Relaxed structures: OsTi on amorphous SiO2

The learned potential PET-MAD made the oxide and the electrode by melting and quenching. DFT then relaxed the atoms toward forces of 0.1 eV/Å.

A periodic stack of oxide and electrode (O68Os38Si34Ti38), relaxed in r2SCAN:
178
Lattice="10.5 0 0 0 10.5 0 0 0 24.8345" pbc="T T T"
O 9.11 3.187 0.398
Si 6.679 5.518 0.373
Si 3.878 6.581 0.527
Si 3.941 0.779 0.668
O 5.286 10.338 0.658
O 3.049 5.224 0.901
O 0.734 6.304 0.853
O 5.421 6.348 0.9
Si 0.35 7.889 0.875
O 7.802 0.34 1.112
O 9.24 7.914 1.079
O 0.897 3.625 1.372
O 2.792 10.402 1.366
O 4.062 2.176 1.511
Si 1.567 5.1 1.547
O 7.887 5.593 1.46
O 3.435 7.801 1.465
Si 9.921 3.037 1.81
Si 8.544 6.901 2.138
O 1.103 8.634 2.112
Si 2.684 9.023 2.184
O 9.82 1.453 2.273
Si 8.376 0.735 2.557
O 7.324 7.64 2.882
Si 4.193 2.499 3.092
O 9.404 3.854 3.113
O 7.427 1.844 3.219
O 1.648 5.292 3.166
O 9.713 6.671 3.244
O 5.448 3.449 3.617
O 3.351 9.255 3.631
O 8.316 9.966 3.58
O 4.859 1.166 3.806
O 2.839 3.045 3.761
Si 7.484 8.672 4.099
Si 6.194 2.081 4.215
Si 1.899 4.217 4.345
O 5.954 8.861 4.586
Si 9.378 3.658 4.805
Si 9.786 6.757 4.856
Si 4.325 8.912 4.882
O 0.597 3.428 4.969
O 8.581 7.938 5.197
O 9.137 5.313 5.33
O 3.712 7.401 5.308
O 0.769 7.091 5.442
O 2.465 5.121 5.587
O 6.537 1.781 5.743
O 4.164 9.961 6.099
Si 2.316 6.794 6.215
Ti 5.019 6.121 6.742
Ti 0.38 2.027 6.852
Ti 5.227 1.039 7.131
Ti 7.752 5.085 7.138
Ti 7.959 2.118 7.257
Ti 8.495 8.298 7.297
Ti 2.408 4.339 7.569
Os 5.381 3.929 7.828
Ti 3.84 9.072 7.875
Os 9.755 3.836 8.109
Os 9.405 10.394 8.106
Os 6.11 7.783 8.19
Os 3.242 2.165 8.335
Os 3.188 6.638 8.448
Os 1.444 0.335 8.55
Ti 0.79 8.072 8.598
Os 6.706 10.248 8.579
Os 8.861 6.371 8.897
Os 0.917 5.465 9.33
Ti 5.969 5.543 9.46
Ti 0.808 2.644 9.557
Os 6.227 2.34 9.762
Ti 4.276 0.54 9.898
Ti 8.616 1.21 10.001
Ti 3.68 3.839 10.218
Ti 8.275 8.682 10.174
Os 2.646 8.88 10.301
Ti 8.466 4.026 10.443
Ti 5.22 8.178 10.46
Ti 0.493 10.121 10.703
Ti 10.405 6.939 11.156
Os 6.484 10.425 11.272
Os 1.215 4.32 11.549
Os 7.768 6.349 11.455
Ti 2.852 6.643 11.451
Ti 2.385 1.831 11.723
Os 5.903 4.298 11.812
Os 4.846 1.897 12.073
Os 7.557 2.098 12.242
Ti 10.073 2.157 12.344
Os 9.172 10.018 12.268
Ti 3.886 9.52 12.542
Os 5.237 6.604 12.586
Os 9.342 4.702 12.815
Os 1.218 8.412 12.878
Ti 7.003 8.479 12.916
Ti 3.569 4.335 13.189
Os 1.149 0.399 13.303
Os 9.306 7.402 13.51
Ti 0.976 5.872 13.665
Os 5.816 0.253 13.905
Ti 6.129 3.08 14.141
Os 1.08 3.303 14.147
Ti 7.193 5.755 14.14
Os 3.174 7.141 14.081
Ti 8.243 0.487 14.359
Ti 3.348 1.687 14.483
Os 8.782 3.048 14.797
Os 5.467 8.171 14.912
Os 10.161 9.375 15.072
Os 4.902 5.412 15.226
Ti 2.312 9.604 15.333
Os 0.347 1.227 15.508
Os 9.464 5.487 15.564
Ti 2.334 4.668 15.834
Ti 8.276 7.796 15.777
Os 1.049 7.249 15.853
Os 4.531 10.396 15.984
Os 6.556 1.64 16.114
Os 4.446 3.092 16.205
Ti 7.47 4.114 16.54
Ti 3.627 7.37 16.504
Os 0.11 3.397 16.949
Ti 8.807 1.31 17.027
Ti 2.262 1.963 17.173
Ti 0.367 5.887 17.695
O 2.539 1.478 18.953
O 8.802 1.733 19.031
O 6.902 0.085 19.17
Si 10.253 2.617 19.23
O 6.362 7.774 19.639
O 4.307 3.229 19.798
O 1.164 6.019 19.759
Si 7.51 1.425 19.956
O 6.769 2.834 20.03
Si 6.796 9.255 20.131
Si 3.076 2.283 20.208
O 10.053 3.917 20.34
O 5.743 5.281 20.264
O 0.207 1.457 20.493
Si 5.566 3.72 20.633
Si 0.963 4.579 20.739
O 2.056 3.419 20.817
Si 6.385 6.629 20.845
O 8.238 9.036 20.918
Si 1.569 6.878 21.16
O 3.126 7.236 21.206
O 3.608 1.262 21.358
O 7.861 6.2 21.391
O 7.977 1.088 21.482
O 6.111 9.886 21.469
O 0.766 8.203 21.593
Si 0.136 1.07 22.047
O 1.2 5.55 22.046
O 5.52 7.298 22.044
Si 7.703 10.086 22.107
O 5.4 3.507 22.25
O 1.516 0.376 22.542
Si 4.035 7.781 22.451
Si 3.13 0.378 22.612
O 3.695 9.353 22.648
O 9.718 10.194 22.557
O 7.84 3.295 22.923
Si 8.502 6.224 22.889
Si 10.405 8.697 22.882
O 10.291 2.36 22.994
O 9.228 7.636 23.074
O 9.535 5.029 23.308
Si 6.359 3.118 23.5
Si 9.27 3.451 23.63
O 7.385 9.826 23.675
O 3.652 6.986 23.812
O 7.238 6.21 23.876
O 3.531 1.127 23.986
O 6.26 1.614 24.03
O 0.713 8.637 24.298
Si 6.692 0.263 24.797
O 6.153 4.044 24.814

A periodic stack of oxide and electrode (O68Os38Si34Ti38), relaxed in r2SCAN:
178
Lattice="10.5 0 0 0 10.5 0 0 0 26.9459" pbc="T T T"
O 6.756 7.521 0.098
O 5.393 5.234 0.367
Si 3.333 8.298 0.499
Si 5.097 3.688 0.741
O 6.566 2.98 0.818
O 9.288 3.619 0.855
Si 0.175 4.475 1.021
Si 5.818 6.634 1.065
O 6.984 9.908 1.211
O 1.473 3.541 1.319
O 4.471 7.493 1.319
O 2.7 9.361 1.519
Si 7.982 3.023 1.642
O 8.309 1.517 2.115
O 4.145 3.624 2.061
O 10.468 5.52 2.246
O 2.715 1.416 2.254
Si 2.646 3.023 2.318
O 6.645 6.337 2.424
Si 7.88 10.491 2.412
O 9.206 9.58 2.52
Si 2.584 10.382 2.754
O 7.71 3.934 2.936
O 1.115 10.165 3.364
Si 7.275 5.356 3.559
Si 10.23 6.162 3.713
O 0.11 7.726 3.7
Si 10.311 9.294 3.656
O 2.245 3.546 3.795
O 7.062 10.365 3.796
O 3.674 10.081 3.911
O 8.664 6.001 4.142
O 6.125 5.055 4.636
O 0.793 5.509 4.758
O 10.48 1.957 4.855
Si 2.107 4.606 4.994
O 9.757 9.829 5.093
O 3.483 5.396 5.234
Si 3.837 0.207 5.413
Si 6.788 0.154 5.354
O 5.346 0.888 5.455
O 2.669 1.365 5.498
Si 9.644 0.811 5.722
Si 5.048 5.53 5.763
O 8.056 1.068 5.94
Si 1.27 2.006 5.895
O 5.425 7.109 5.998
O 1.673 3.582 6.283
O 6.79 9.321 6.302
O 3.625 9.691 6.61
O 0.354 0.98 6.917
O 5.211 4.646 7.078
Si 6.474 7.792 7.059
Ti 1.685 4.083 8.386
Os 4.409 10.126 8.391
Ti 6.878 9.96 8.536
Ti 5.54 5.143 8.885
Ti 0.259 0.928 9.024
Os 7.481 7.368 9.036
Ti 8.503 5.086 9.082
Ti 4.561 2.028 9.238
Os 2.596 6.199 9.324
Ti 10.424 7.63 9.287
Os 10.158 3.269 9.433
Ti 4.954 8.187 9.853
Os 9.006 9.68 9.935
Ti 8.239 1.668 10.274
Os 2.059 2.287 10.402
Os 6.305 3.386 10.536
Ti 3.131 10.453 10.468
Os 3.746 4.452 10.573
Os 6.002 0.247 10.715
Ti 0.871 5.205 10.785
Os 2.266 8.06 10.911
Os 9.215 6.82 11.206
Os 6.115 6.285 11.256
Os 8.483 4.181 11.399
Ti 7.293 8.648 11.61
Ti 0.319 9.689 11.602
Os 4.274 2.135 11.856
Ti 0.066 2.299 11.928
Ti 3.562 6.394 12.344
Os 8.46 0.447 12.48
Ti 4.63 9.117 12.605
Ti 5.408 4.294 12.807
Os 2.326 3.923 12.922
Ti 0.775 7.019 12.985
Ti 2.344 1.146 13.081
Ti 6.227 1.407 13.168
Os 10.349 4.691 13.198
Ti 7.915 5.975 13.281
Os 9.166 8.559 13.432
Os 2.174 9.114 13.412
Ti 8.565 2.857 13.742
Os 5.775 7.052 13.872
Os 0.216 0.512 13.974
Os 6.656 9.618 14.163
Os 3.853 5.185 14.689
Os 4.197 0.092 14.861
Ti 3.895 2.625 14.902
Ti 0.718 2.831 15.059
Ti 8.639 0.334 15.344
Ti 3.478 8.062 15.306
Ti 0.309 8.512 15.298
Ti 6.689 4.205 15.374
Os 9.281 5.138 15.364
Ti 7.962 7.671 15.51
Ti 1.438 5.805 15.575
Os 6.384 1.571 15.779
Ti 1.912 0.346 16.095
Ti 5.594 6.514 16.39
Os 8.854 2.812 16.565
Os 6.091 9.417 16.753
Os 2.432 2.808 16.975
Os 4.948 3.773 17.126
Os 9.831 6.979 17.165
Ti 4.468 0.882 17.296
Os 0.386 4.407 17.322
Os 1.853 8.19 17.326
Os 3.067 5.593 17.356
Os 7.501 5.321 17.467
Os 7.989 0.284 17.655
Os 10.139 9.656 17.727
Os 4.38 7.98 17.804
Ti 0.176 1.776 18.069
Ti 7.012 2.747 18.128
Ti 7.76 7.824 18.379
Ti 5.203 5.54 18.841
Ti 1.208 6.36 18.824
Si 0.228 9.245 19.916
O 8.265 7.033 20.031
O 0.569 2.355 20.292
O 10.29 5.109 20.514
O 0.405 7.535 20.47
O 1.501 10.264 20.511
Si 9.564 6.603 20.834
O 9.61 9.492 21.149
Si 10.412 3.624 21.189
Si 1.311 1.161 21.273
O 8.947 3.094 21.54
O 2.603 1.968 21.875
O 6.461 2.888 22.157
O 3.574 7.163 22.331
O 9.041 6.516 22.37
O 8.156 0.68 22.466
O 0.282 0.899 22.518
Si 7.951 2.258 22.492
O 0.837 3.734 22.526
O 6.409 7.496 22.537
Si 9.543 10.33 22.5
O 3.284 4.578 22.664
Si 2.356 3.249 22.872
Si 7.649 6.645 23.195
Si 4.921 7.659 23.168
O 6.986 5.215 23.494
Si 3.283 5.987 23.482
Si 6.565 3.686 23.614
O 4.721 9.164 23.69
O 9.605 9.436 23.83
O 7.911 2.834 24.042
O 4.629 6.479 24.315
O 2.678 2.777 24.393
O 5.24 3.453 24.456
O 2.027 6.005 24.5
O 8.116 7.365 24.559
O 4.451 0.924 24.932
Si 9.312 8.37 24.998
Si 4.116 2.48 25.094
Si 4.85 9.884 25.13
O 0.165 7.587 25.334
O 6.372 9.765 25.632
Si 1.245 6.518 25.844
O 3.898 9.143 26.193
O 8.77 9.092 26.344
O 4.136 2.911 26.638
O 0.5 5.29 26.598
Si 7.22 9.054 26.807
O 2.248 7.235 26.89

A periodic stack of oxide and electrode (O68Os38Si34Ti38), relaxed in r2SCAN:
178
Lattice="10.5 0 0 0 10.5 0 0 0 27.2688" pbc="T T T"
Si 3.492 1.354 0.134
O 7.79 8.238 0.306
O 4.999 1.596 0.646
Si 6.447 8.85 0.999
Si 9.177 7.809 1.063
O 2.563 0.823 1.366
O 9.61 6.354 1.711
O 6.541 10.325 1.76
Si 5.722 1.208 2.044
O 6.185 7.641 2.004
O 0.291 0.082 2.314
O 1.562 5.548 2.434
O 9.074 8.74 2.371
O 6.256 2.688 2.63
O 4.197 6.162 2.613
Si 1.692 0.795 2.755
O 3.588 3.707 2.822
Si 0.003 5.73 2.936
Si 3.005 5.21 3.115
O 4.569 1.215 3.236
O 1.124 2.245 3.22
Si 5.435 6.986 3.24
Si 9.656 9.927 3.255
Si 4.812 2.837 3.488
O 10.024 4.266 3.462
O 8.446 0.309 3.909
O 2.383 0.082 4.047
O 4.884 8.217 4.08
O 6.46 6.111 4.172
Si 0.203 3.033 4.285
O 10.384 6.673 4.265
O 10.465 9.372 4.519
O 2.771 5.524 4.704
O 4.874 3.412 4.969
O 9.538 2.259 5.089
Si 8.432 1.087 5.364
O 1.283 3.474 5.428
Si 5.082 8.676 5.614
Si 2.846 10.4 5.627
O 5.908 10.029 5.709
Si 6.809 6.214 5.782
Si 2 4.821 5.938
Si 10.04 6.654 5.86
O 7.058 1.589 6
O 8.448 6.236 6.017
O 3.507 8.94 5.988
O 3.911 1.007 6.13
Si 0.005 9.598 6.1
O 6.01 7.526 6.321
O 9.178 0.034 6.496
Si 4.898 3.894 6.508
O 0.741 5.708 6.535
O 1.387 10.376 6.451
O 6.082 4.99 6.555
O 10.269 8.08 6.645
Si 5.593 0.833 6.769
O 3.292 4.426 6.947
O 5.254 2.629 7.426
Ti 8.371 10.35 8.643
Os 5.76 10.377 9
Ti 3.027 4.45 9.197
Os 3.612 9.162 9.207
Ti 1.861 1.292 9.361
Ti 5.444 2.24 9.42
Os 5.566 7.477 9.425
Ti 1.269 8.848 9.837
Ti 0.102 5.905 9.913
Os 3.157 6.694 10.084
Ti 7.937 3.991 10.171
Os 5.3 4.994 10.239
Os 10.353 0.419 10.414
Os 7.655 6.501 10.418
Os 7.853 1.297 10.536
Os 7.398 9.036 10.5
Os 3.364 2.656 10.928
Os 9.946 2.938 10.961
Os 9.732 8.033 11.001
Ti 3.792 0.043 11.082
Os 1.526 4.617 11.466
Ti 5.144 7.818 11.721
Os 5.772 2.706 11.986
Os 9.521 5.533 12.11
Ti 1.911 7.359 12.069
Ti 1.351 1.71 12.197
Os 6.221 0.071 12.267
Os 6.823 5.029 12.375
Ti 3.914 5.207 12.485
Os 0.993 9.632 12.46
Ti 8.807 10.141 12.749
Ti 8.2 2.69 12.836
Os 7.643 7.543 12.887
Ti 4.205 1.507 13.527
Os 3.388 9.64 13.48
Os 10.075 7.8 13.603
Os 10.446 3.399 13.686
Os 2.643 3.506 13.785
Ti 1.233 5.72 14.016
Ti 5.863 8.906 14.245
Os 3.47 7.357 14.347
Ti 8.626 5.148 14.444
Os 5.772 6.175 14.362
Ti 5.923 3.635 14.539
Os 1.82 1.081 14.674
Ti 7.055 0.823 14.927
Ti 9.877 1.199 15.268
Ti 1.135 9.109 15.356
Os 8.842 9.37 15.352
Ti 3.539 4.984 15.687
Os 8.134 3.001 15.794
Ti 7.539 7.166 15.832
Os 10.328 6.784 15.902
Os 3.895 2.459 15.992
Ti 0.506 4.011 16.084
Ti 4.153 10.366 16.054
Ti 4.767 7.498 16.629
Os 2.188 6.799 16.95
Os 5.966 4.967 17.04
Os 6.514 9.253 16.958
Ti 1.899 1.41 17.146
Os 6.067 1.69 17.158
Os 8.833 5.264 17.36
Ti 9.431 8.179 17.641
Os 0.074 10.316 17.612
Os 9.999 2.573 17.869
Ti 8.144 0.493 18.092
Os 2.183 3.941 18.096
Ti 2.213 8.927 18.328
Ti 4.469 3.117 18.359
Ti 7.627 3.389 18.424
Ti 6.985 6.647 18.487
Ti 0.422 5.599 18.623
Ti 3.702 5.839 18.638
Ti 5.433 10.199 18.841
Ti 1.003 2.449 19.682
O 3.6 9.221 19.882
Si 0.345 9.727 19.864
O 7.272 10.381 19.962
O 3.593 6.605 20.749
O 0.909 0.638 20.841
O 7.48 7.849 20.934
O 9.594 9.381 20.927
Si 8.001 9.454 21.073
Si 3.627 8.264 21.16
O 5.894 5.833 21.721
O 5.132 8.402 21.78
Si 4.281 5.665 21.947
O 1.322 2.769 21.987
O 3.514 4.248 21.988
Si 6.373 7.38 22.032
Si 0.977 1.178 22.339
O 2.671 8.32 22.509
O 7.624 9.885 22.617
Si 2.175 3.877 22.848
O 1.201 5.139 23.215
O 2.023 0.547 23.438
O 10.2 0.965 23.354
O 4.067 6.339 23.396
O 6.849 7.625 23.56
Si 3.192 7.612 23.909
Si 7.311 9.135 24.03
O 2.636 3.199 24.237
Si 0.773 0.483 24.541
Si 0.97 5.811 24.71
O 10.18 6.804 24.845
O 4.003 8.616 24.826
O 2.14 6.908 24.911
O 6.174 9.951 24.878
O 8.615 8.935 24.964
O 0.586 9.5 25.126
Si 10.006 8.315 25.502
O 0.874 1.722 25.595
Si 1.821 3.069 25.644
O 1.034 4.521 25.745
Si 4.815 9.641 25.749
O 3.74 0.319 26.144
O 2.855 2.751 26.839
O 10.2 8.113 27.106
O 5.293 8.977 27.147
